Relaxed structures: Pm-3m LaPd3(110) on R-3m LaSb5O12(10-14)

3 cells of LaPd3(110) on 1 of LaSb5O12(10-14), with [1-11] along [1-210]; the film is strained by +0.5% and −2.1% in the plane and +1.0% along its normal. The learned potential PET-MAD placed the film on the substrate, for up to three pairs of terminations. DFT then relaxed up to 6 Å on each side of the interface, with the rest of the substrate held and the rest of the film rigid, and the same atoms of each slab alone.

The interface (18 La, 72 O, 36 Pd and 30 Sb atoms), relaxed in r2SCAN+rVV10:
156
Lattice="7.285 0 0 0 10.0328 0 0 0 46.08" pbc="T T F"
O 6.77 6.853 6.633
Sb 1.395 6.345 6.917
O 0.045 0.133 7.535
Sb 0.007 2.056 7.602
O 6.149 7.578 7.719
O 1.693 7.929 7.967
O 1.347 5.138 8.506
Sb 0.101 8.704 8.832
O 1.456 2.24 8.908
O 5.78 2.18 8.864
O 5.606 5.07 8.903
La 3.761 3.837 9.113
O 3.626 1.197 9.867
Sb 7.187 5.265 10.012
O 5.926 9.453 10.004
O 1.364 9.505 10.14
O 0.037 7.252 10.218
Sb 5.441 1.246 10.602
Sb 1.82 1.316 10.642
O 3.579 5.37 11.007
Sb 3.642 7.369 11.008
O 4.994 3.119 11.192
O 2.269 3.16 11.193
O 7.256 1.448 11.354
O 5.054 0.375 12.339
O 5.095 7.429 12.339
La 0.008 8.916 12.32
O 2.187 0.461 12.397
Sb 3.637 3.921 12.39
O 2.218 7.477 12.367
O 0 6.421 13.339
O 2.272 4.724 13.543
O 5.013 4.724 13.543
Sb 3.642 0.519 13.746
O 3.642 2.501 13.745
Sb 1.821 6.568 14.088
Sb 5.464 6.568 14.088
O 0 0.602 14.43
Sb 0 2.583 14.429
O 1.371 8.411 14.633
O 5.914 8.411 14.633
O 3.642 6.715 14.836
O 1.438 2.691 15.788
O 5.847 2.691 15.788
La 3.642 4.196 15.807
O 1.438 5.702 15.826
O 5.847 5.702 15.826
Sb 0 9.213 15.807
O 3.642 1.678 16.777
O 1.371 10.014 16.981
O 5.914 10.014 16.981
Sb 0 5.809 17.185
O 0 7.791 17.183
Sb 1.821 1.825 17.526
Sb 5.464 1.825 17.526
O 3.642 5.891 17.869
Sb 3.642 7.873 17.867
O 2.272 3.668 18.071
O 5.013 3.668 18.071
O 0 1.972 18.275
Sb 3.642 4.47 19.245
O 2.204 7.98 19.227
O 5.081 7.98 19.227
La 0 9.486 19.245
O 2.204 0.959 19.264
O 5.081 0.959 19.264
O 0 6.968 20.216
O 2.272 5.271 20.419
O 5.013 5.271 20.419
Sb 3.642 1.066 20.623
O 3.642 3.048 20.622
Sb 1.821 7.114 20.964
Sb 5.464 7.114 20.964
O 0 1.149 21.307
Sb 0 3.13 21.306
O 1.371 8.958 21.509
O 5.914 8.958 21.509
O 3.642 7.261 21.713
O 1.414 3.231 22.696
O 5.819 3.176 22.662
La 3.63 4.736 22.712
O 1.421 6.165 22.652
O 5.848 6.246 22.7
Sb 0.008 9.785 22.668
O 3.596 2.163 23.792
O 5.948 0.521 23.904
O 1.344 0.571 23.884
O 0.193 8.265 23.944
Sb 0.017 6.275 24.015
Sb 1.751 2.429 24.482
Sb 5.445 2.367 24.458
Sb 3.835 8.486 24.544
O 3.615 6.486 24.643
O 4.982 4.243 24.901
O 2.274 4.265 24.983
O 7.225 2.638 25.202
O 5.401 8.447 25.767
La 0.272 9.526 25.968
Sb 3.705 5.151 26.11
O 2.69 8.833 26.126
O 1.938 1.601 26.306
O 5.031 1.688 26.286
O 5.117 5.988 27.152
O 2.484 6.146 27.275
Sb 3.486 1.63 27.547
O 3.376 3.635 27.511
La 4.34 8.112 27.795
O 6.066 9.9 28.049
La 6.85 1.756 28.626
Pd 6.419 5.803 28.933
Sb 0.632 8.054 29.011
La 2.075 4.997 29.132
Pd 2.151 0.193 29.344
Pd 4.849 3.509 29.397
Pd 4.552 0.943 30.749
Pd 2.107 2.563 30.802
Pd 7.108 4.112 30.899
Pd 4.527 5.945 30.855
Pd 2.412 7.564 30.856
Pd 6.838 9.46 30.904
La 7.019 6.77 32.115
Pd 2.146 5.086 32.247
Pd 4.628 8.475 32.195
La 2.158 0.073 32.308
Pd 7.029 1.758 32.255
La 4.601 3.409 32.312
Pd 4.623 0.896 33.739
Pd 4.588 5.964 33.738
Pd 2.162 7.587 33.737
Pd 2.14 2.605 33.754
Pd 7.037 4.294 33.769
Pd 7.021 9.257 33.764
Pd 2.168 0.085 35.222
Pd 4.596 3.429 35.222
Pd 7.025 6.773 35.222
La 7.024 1.754 35.273
La 2.167 5.098 35.273
La 4.596 8.442 35.273
Pd 4.559 0.946 36.658
Pd 2.207 2.566 36.655
Pd 6.988 4.291 36.658
Pd 4.635 5.91 36.655
Pd 2.131 7.635 36.658
Pd 7.063 9.254 36.655
Pd 7.024 1.758 38.159
Pd 2.167 5.102 38.159
Pd 4.595 8.446 38.159
La 2.163 0.081 38.362
La 4.592 3.425 38.362
La 7.02 6.769 38.362
Pd 4.676 0.865 39.441
Pd 2.082 2.647 39.437
Pd 7.104 4.209 39.441
Pd 4.511 5.991 39.437
Pd 2.248 7.553 39.441
Pd 6.939 9.335 39.437

The strained slab of Pm-3m LaPd3(110) alone (12 La and 36 Pd atoms), relaxed in r2SCAN+rVV10:
48
Lattice="7.285 0 0 0 10.0328 0 0 0 24" pbc="T T F"
La 6.986 1.794 6.94
La 2.129 5.138 6.94
La 4.558 8.482 6.94
Pd 2.128 0.122 7.108
Pd 4.557 3.466 7.108
Pd 6.985 6.81 7.108
Pd 4.577 0.938 8.342
Pd 2.11 2.649 8.342
Pd 7.005 4.283 8.342
Pd 4.538 5.994 8.342
Pd 2.148 7.627 8.342
Pd 6.967 9.338 8.342
Pd 6.986 1.794 9.844
Pd 2.13 5.138 9.844
Pd 4.558 8.482 9.844
La 2.13 0.121 9.959
La 4.558 3.466 9.959
La 6.987 6.81 9.959
Pd 4.569 0.945 11.379
Pd 2.119 2.642 11.377
Pd 6.998 4.289 11.379
Pd 4.547 5.987 11.377
Pd 2.141 7.633 11.379
Pd 6.976 9.331 11.377
Pd 2.131 0.123 12.872
La 6.987 1.792 12.923
Pd 4.559 3.467 12.872
La 2.13 5.136 12.923
Pd 6.988 6.812 12.872
La 4.559 8.481 12.923
Pd 4.522 0.985 14.308
Pd 2.17 2.604 14.305
Pd 6.951 4.329 14.308
Pd 4.598 5.949 14.305
Pd 2.094 7.673 14.308
Pd 7.026 9.293 14.305
Pd 6.987 1.796 15.808
Pd 2.13 5.141 15.808
Pd 4.558 8.485 15.808
La 2.126 0.119 16.011
La 4.555 3.464 16.011
La 6.983 6.808 16.011
Pd 4.639 0.903 17.09
Pd 2.045 2.685 17.086
Pd 7.067 4.248 17.09
Pd 4.474 6.03 17.086
Pd 2.21 7.592 17.09
Pd 6.902 9.374 17.086

The interface (18 La, 72 O, 36 Pd and 30 Sb atoms), relaxed in r2SCAN+rVV10:
156
Lattice="7.285 0 0 0 10.0328 0 0 0 48" pbc="T T F"
O 6.77 6.853 7.394
Sb 1.395 6.345 7.678
O 0.045 0.133 8.296
Sb 0.007 2.056 8.363
O 6.149 7.578 8.48
O 1.693 7.929 8.728
O 1.347 5.138 9.267
O 5.78 2.18 9.625
Sb 0.101 8.704 9.593
O 1.456 2.24 9.669
O 5.606 5.07 9.665
La 3.761 3.837 9.874
O 3.626 1.197 10.628
Sb 7.187 5.265 10.773
O 5.926 9.453 10.765
O 1.364 9.505 10.901
O 0.037 7.252 10.979
Sb 5.441 1.246 11.363
Sb 1.82 1.316 11.403
O 3.579 5.37 11.768
Sb 3.642 7.369 11.769
O 4.994 3.119 11.953
O 2.269 3.16 11.954
O 7.256 1.448 12.115
O 5.054 0.375 13.1
O 5.095 7.429 13.1
O 2.218 7.477 13.128
La 0.008 8.916 13.081
O 2.187 0.461 13.158
Sb 3.637 3.921 13.151
O 0 6.421 14.1
O 2.272 4.724 14.304
O 5.013 4.724 14.304
Sb 3.642 0.519 14.508
O 3.642 2.501 14.506
Sb 1.821 6.568 14.849
Sb 5.464 6.568 14.849
O 0 0.602 15.192
Sb 0 2.583 15.19
O 1.371 8.411 15.394
O 5.914 8.411 15.394
O 3.642 6.715 15.598
O 1.438 2.691 16.549
O 5.847 2.691 16.549
La 3.642 4.196 16.568
O 1.438 5.702 16.587
O 5.847 5.702 16.587
Sb 0 9.213 16.568
O 3.642 1.678 17.538
O 1.371 10.014 17.742
O 5.914 10.014 17.742
Sb 0 5.809 17.946
O 0 7.791 17.945
Sb 1.821 1.825 18.287
Sb 5.464 1.825 18.287
O 3.642 5.891 18.63
Sb 3.642 7.873 18.629
O 2.272 3.668 18.832
O 5.013 3.668 18.832
O 0 1.972 19.036
O 2.204 0.959 20.025
O 5.081 0.959 20.025
Sb 3.642 4.47 20.006
O 2.204 7.98 19.988
O 5.081 7.98 19.988
La 0 9.486 20.006
O 0 6.968 20.977
O 2.272 5.271 21.18
O 5.013 5.271 21.18
Sb 3.642 1.066 21.384
O 3.642 3.048 21.383
Sb 1.821 7.114 21.726
Sb 5.464 7.114 21.726
O 0 1.149 22.068
Sb 0 3.13 22.067
O 1.371 8.958 22.271
O 5.914 8.958 22.271
O 3.642 7.261 22.474
O 5.837 3.21 23.404
O 5.862 6.208 23.442
Sb 7.274 9.768 23.424
O 1.417 3.294 23.465
La 3.652 4.761 23.498
O 1.455 6.284 23.491
O 3.632 2.226 24.442
O 1.337 0.548 24.585
O 5.889 0.532 24.6
Sb 7.274 6.34 24.806
O 7.153 8.319 24.786
Sb 1.809 2.398 25.188
Sb 5.472 2.378 25.167
Sb 3.515 8.441 25.512
O 5.027 4.224 25.646
O 3.733 6.446 25.643
O 2.328 4.206 25.844
O -0.001 2.513 25.919
O 1.93 8.509 26.732
La 7.177 9.876 26.737
O 2.165 1.446 26.872
O 5.152 1.582 26.953
Sb 3.78 4.98 26.991
O 4.701 8.755 27.07
O 5.385 5.395 28.134
Sb 3.593 1.492 28.219
O 3.733 3.452 28.365
O 2.723 5.903 28.369
Sb 6.637 6.979 28.744
La 3.019 8.212 28.758
Pd 6.102 9.591 29.554
Pd 1.351 0.501 29.761
O 4.937 7.351 29.877
Pd 0.797 5.349 30.13
La 6.624 2.414 30.178
La 4.111 5.204 30.295
Pd 2.114 3.037 30.463
Pd 3.939 0.763 30.675
Pd 0.76 8.069 30.722
Pd 4.154 8.135 32.049
Pd 6.563 4.627 32.146
Pd 4.343 3.021 32.197
Pd 6.63 9.926 32.154
Pd 1.675 1.236 32.339
Pd 2.043 6.404 32.283
La 6.62 7.258 33.367
La 1.767 3.853 33.503
Pd 1.759 8.833 33.517
La 4.181 0.498 33.638
Pd 6.622 2.234 33.592
Pd 4.27 5.52 33.563
Pd 1.772 1.351 35.066
Pd 4.2 3.023 35.066
Pd 6.629 4.696 35.066
Pd 1.772 6.368 35.066
Pd 4.2 8.04 35.066
Pd 6.629 9.712 35.066
La 6.625 2.185 36.524
La 4.196 5.529 36.524
La 1.768 8.873 36.524
Pd 4.21 0.522 36.602
Pd 1.782 3.866 36.602
Pd 6.638 7.21 36.602
Pd 1.816 1.383 37.989
Pd 6.673 4.727 37.989
Pd 4.244 8.071 37.989
Pd 4.145 2.98 38.07
Pd 1.717 6.324 38.07
Pd 6.574 9.669 38.07
Pd 6.551 2.138 39.347
Pd 4.123 5.482 39.347
Pd 1.694 8.826 39.347
La 4.184 0.528 39.721
La 1.755 3.872 39.721
La 6.612 7.216 39.721
Pd 1.364 1.106 40.645
Pd 6.221 4.45 40.645
Pd 3.793 7.795 40.645

The strained slab of Pm-3m LaPd3(110) alone (12 La and 36 Pd atoms), relaxed in r2SCAN+rVV10:
48
Lattice="7.285 0 0 0 10.0328 0 0 0 25.6" pbc="T T F"
Pd 4.34 8.123 7.18
Pd 6.499 9.71 7.195
Pd 2.585 2.825 7.919
Pd 0.971 4.991 7.925
La 1.782 8.928 8.097
La 6.819 2.328 8.203
La 4.02 5.488 8.2
Pd 4.203 0.632 8.421
Pd 6.647 7.184 8.417
Pd 1.734 1.268 9.89
Pd 4.356 3.069 9.887
Pd 6.477 4.747 9.884
Pd 1.825 6.552 9.893
Pd 4.167 8.07 9.857
Pd 6.68 9.783 9.865
La 1.77 3.905 11.15
La 4.213 0.557 11.33
Pd 6.679 2.233 11.268
Pd 4.149 5.579 11.271
La 6.618 7.255 11.326
Pd 1.774 8.924 11.287
Pd 1.772 1.396 12.79
Pd 4.2 3.068 12.79
Pd 6.628 4.74 12.79
Pd 1.772 6.412 12.79
Pd 4.2 8.084 12.79
Pd 6.628 9.756 12.79
La 6.625 2.229 14.248
La 4.196 5.574 14.248
La 1.768 8.918 14.248
Pd 4.21 0.566 14.326
Pd 1.782 3.911 14.326
Pd 6.638 7.255 14.326
Pd 1.816 1.427 15.713
Pd 6.673 4.772 15.713
Pd 4.244 8.116 15.713
Pd 4.145 3.025 15.794
Pd 1.717 6.369 15.794
Pd 6.574 9.713 15.794
Pd 6.551 2.182 17.071
Pd 4.123 5.526 17.071
Pd 1.694 8.871 17.071
La 4.183 0.572 17.445
La 1.755 3.916 17.445
La 6.612 7.261 17.445
Pd 1.364 1.151 18.369
Pd 6.221 4.495 18.369
Pd 3.793 7.839 18.369

The interface (18 La, 72 O, 36 Pd and 30 Sb atoms), relaxed in r2SCAN+rVV10:
156
Lattice="7.285 0 0 0 10.0328 0 0 0 46.08" pbc="T T F"
O 6.77 6.853 6.517
Sb 1.395 6.345 6.801
O 0.045 0.133 7.418
Sb 0.007 2.056 7.486
O 6.149 7.578 7.603
O 1.693 7.929 7.851
O 1.347 5.138 8.39
O 5.78 2.18 8.748
Sb 0.101 8.704 8.716
O 1.456 2.24 8.792
O 5.606 5.07 8.787
La 3.761 3.837 8.997
O 3.626 1.197 9.751
Sb 7.187 5.265 9.896
O 5.926 9.453 9.888
O 1.364 9.505 10.024
O 0.037 7.252 10.102
Sb 5.441 1.246 10.486
Sb 1.82 1.316 10.525
O 3.579 5.37 10.891
Sb 3.642 7.369 10.892
O 4.994 3.119 11.076
O 2.269 3.16 11.077
O 7.256 1.448 11.238
O 5.054 0.375 12.223
O 5.095 7.429 12.223
La 0.008 8.916 12.204
O 2.187 0.461 12.281
Sb 3.637 3.921 12.274
O 2.218 7.477 12.251
O 0 6.421 13.223
O 2.272 4.724 13.427
O 5.013 4.724 13.427
Sb 3.642 0.519 13.63
O 3.642 2.501 13.629
Sb 1.821 6.568 13.972
Sb 5.464 6.568 13.972
O 0 0.602 14.314
Sb 0 2.583 14.313
O 1.371 8.411 14.517
O 5.914 8.411 14.517
O 3.642 6.715 14.72
O 1.438 2.691 15.672
O 5.847 2.691 15.672
La 3.642 4.196 15.691
O 1.438 5.702 15.71
O 5.847 5.702 15.71
Sb 0 9.213 15.691
O 3.642 1.678 16.661
O 1.371 10.014 16.865
O 5.914 10.014 16.865
Sb 0 5.809 17.069
O 0 7.791 17.067
Sb 1.821 1.825 17.41
Sb 5.464 1.825 17.41
O 3.642 5.891 17.753
Sb 3.642 7.873 17.751
O 2.272 3.668 17.955
O 5.013 3.668 17.955
O 0 1.972 18.159
O 2.204 0.959 19.148
O 5.081 0.959 19.148
Sb 3.642 4.47 19.129
O 2.204 7.98 19.11
O 5.081 7.98 19.11
La 0 9.486 19.129
O 0 6.968 20.1
O 2.272 5.271 20.303
O 5.013 5.271 20.303
Sb 3.642 1.066 20.507
O 3.642 3.048 20.506
Sb 1.821 7.114 20.848
Sb 5.464 7.114 20.848
O 0 1.149 21.191
Sb 0 3.13 21.19
O 1.371 8.958 21.393
O 5.914 8.958 21.393
O 3.642 7.261 21.597
O 1.46 3.239 22.525
Sb 7.283 9.765 22.543
O 5.887 3.263 22.594
La 3.664 4.754 22.622
O 1.443 6.232 22.588
O 5.847 6.258 22.599
O 3.67 2.207 23.549
O 1.395 0.537 23.69
O 5.952 0.528 23.734
Sb 0.011 6.352 23.926
O 0.065 8.331 23.915
Sb 1.838 2.382 24.261
Sb 5.49 2.364 24.324
Sb 3.516 8.415 24.75
O 2.259 4.2 24.84
O 3.586 6.426 24.812
O 4.946 4.175 24.893
O 0.035 2.474 25.046
O 5.227 8.495 25.918
La 0.226 9.94 25.861
O 5.169 1.409 26.038
O 2.231 1.478 25.987
Sb 3.563 4.956 26.138
O 2.118 8.668 26.052
O 5.118 5.655 27.211
Sb 3.688 1.449 27.317
O 3.711 3.399 27.433
O 2.234 5.521 27.425
Sb 5.649 7.498 27.537
O 4.035 7.959 28.498
Pd 2.136 6.958 29.174
Pd 6.995 3.074 29.347
Pd 4.981 4.753 29.321
La 2.231 4.229 29.378
Pd 7.159 8.2 29.409
Pd 4.301 9.981 29.361
Pd 2.06 1.407 29.455
La 6.828 0.688 30.635
Pd 7.166 5.707 30.644
Pd 4.453 2.363 30.651
La 4.543 7.28 30.72
Pd 2.049 9.074 30.845
Pd 7.013 3.224 32.102
Pd 4.44 4.799 32.096
Pd 2.11 6.465 32.11
Pd 2.05 1.614 32.183
Pd 6.945 8.22 32.216
Pd 4.521 9.857 32.207
Pd 6.944 0.708 33.636
La 4.513 2.376 33.565
Pd 2.104 4.045 33.569
La 6.972 5.649 33.561
La 2.083 9.051 33.629
Pd 4.525 7.336 33.669
Pd 2.103 1.507 35.114
Pd 6.952 3.191 35.109
Pd 4.531 4.851 35.114
Pd 2.095 6.535 35.109
Pd 6.96 8.196 35.114
Pd 4.523 9.88 35.109
La 6.95 0.677 36.563
La 2.093 4.021 36.563
La 4.521 7.365 36.563
Pd 4.525 2.352 36.672
Pd 6.953 5.696 36.672
Pd 2.096 9.04 36.672
Pd 2.137 1.483 38.16
Pd 6.913 3.219 38.158
Pd 4.565 4.827 38.16
Pd 2.056 6.563 38.158
Pd 6.993 8.171 38.16
Pd 4.485 9.908 38.158
Pd 6.951 0.678 39.382
Pd 2.095 4.022 39.382
Pd 4.523 7.366 39.382
La 4.524 2.352 39.612
La 6.952 5.696 39.612
La 2.096 9.04 39.612

The strained slab of Pm-3m LaPd3(110) alone (12 La and 36 Pd atoms), relaxed in r2SCAN+rVV10:
48
Lattice="7.285 0 0 0 10.0328 0 0 0 24" pbc="T T F"
Pd 2.214 1.426 6.888
Pd 6.902 3.211 6.888
Pd 4.642 4.771 6.888
Pd 2.046 6.556 6.888
Pd 7.07 8.115 6.888
Pd 4.474 9.9 6.888
La 6.986 0.646 8.003
La 2.129 3.99 8.001
La 4.558 7.335 8.001
Pd 4.558 2.319 8.193
Pd 6.986 5.663 8.193
Pd 2.13 9.007 8.193
Pd 2.113 1.502 9.665
Pd 7.005 3.134 9.665
Pd 4.541 4.846 9.665
Pd 2.149 6.478 9.664
Pd 6.969 8.19 9.665
Pd 4.577 9.823 9.664
Pd 6.989 0.645 11.101
La 4.56 2.318 11.091
Pd 2.132 3.99 11.101
La 6.988 5.662 11.091
Pd 4.561 7.334 11.101
La 2.132 9.007 11.091
Pd 2.138 1.475 12.598
Pd 6.987 3.158 12.593
Pd 4.567 4.819 12.598
Pd 2.131 6.503 12.593
Pd 6.995 8.163 12.598
Pd 4.559 9.847 12.593
La 6.985 0.644 14.047
La 2.128 3.988 14.047
La 4.557 7.333 14.047
Pd 4.56 2.319 14.156
Pd 6.989 5.663 14.156
Pd 2.132 9.008 14.156
Pd 2.172 1.45 15.644
Pd 6.948 3.186 15.642
Pd 4.601 4.795 15.644
Pd 2.092 6.531 15.642
Pd 7.029 8.139 15.644
Pd 4.52 9.875 15.642
Pd 6.987 0.645 16.866
Pd 2.13 3.99 16.866
Pd 4.558 7.334 16.866
La 4.559 2.319 17.096
La 6.988 5.663 17.096
La 2.131 9.008 17.096
